Relaxed point defects in AgCu2SbTe4 (I-42m)

Each is one defect in a periodic cell, named by the atoms that it adds and removes. Nearby atoms may have rearranged, and its site needn't be the most stable one. Unless it was free, the lattice is the bulk crystal's, which may come from another functional.

One interstitial P atom (Ag8Cu16PSb8Te32), relaxed in r2SCAN+rVV10 with the lattice free:
65
Lattice="-12.2524 0.0114 0.0377 6.0827 6.1692 12.3874 -0.0982 24.6718 24.8263" pbc="T T T"
Te -10.794 1.437 1.659
Te -4.575 1.473 1.769
Cu -12.158 3.042 3.097
Ag -3.217 3.175 6.179
Sb -0.027 6.089 6.23
Te -7.7 4.662 7.917
Te -1.741 4.648 7.963
Te -4.594 7.743 8.013
Cu -9.258 6.371 9.054
Cu -3.132 6.206 9.446
Cu -6.203 9.198 9.358
Cu -0.157 9.164 9.385
Te -7.73 7.653 10.691
Te -1.453 7.522 10.842
Sb -3.083 9.21 12.387
Sb 3.014 9.252 12.403
Ag -6.134 12.317 12.409
Te -1.536 10.815 14.15
Te -7.612 10.789 14.182
Te -4.652 13.821 14.165
Te -10.671 13.93 14.261
Cu -0.033 9.215 15.439
Cu -9.105 12.348 15.527
Cu -3.069 12.332 15.508
Cu -0.03 15.353 15.636
Cu -6.062 15.316 15.651
Te 1.512 10.808 16.709
Te -4.584 10.779 16.85
Te -1.617 13.873 16.935
Te -7.697 13.89 16.955
Ag -3.105 15.504 18.546
Sb 0.022 12.316 18.582
Ag 2.984 15.396 18.616
Sb -6.199 18.414 18.621
Sb -0.167 18.492 18.653
Te -4.751 14.09 20.223
Te -4.701 20.025 20.334
Te -10.779 20.068 20.331
Te -7.805 16.93 20.441
Te -1.679 16.894 20.42
Cu -0.135 21.496 21.643
Cu -3.295 18.402 21.682
Cu 2.93 18.503 21.702
Te 1.416 16.94 23.028
Te -1.636 19.84 22.987
Te -4.806 16.951 23.116
Te -7.749 19.987 23.106
Sb -2.396 22.377 23.804
Sb -9.275 21.595 24.848
Ag -6.156 18.614 24.9
Ag -5.772 24.224 24.883
Ag -0.388 24.386 24.945
P -3.798 22.347 25.886
Te -7.665 23.096 26.615
Te -1.713 23.122 27.098
Cu -9.215 24.728 27.822
Cu -3.169 24.899 28.252
Te 1.526 23.18 29.174
Te -7.799 26.281 29.268
Te -4.705 23.18 29.372
Te -1.56 26.407 29.449
Ag 2.937 27.723 31.027
Cu -0.33 27.628 33.921
Te 1.297 29.315 34.931
Te -4.811 29.272 35.501
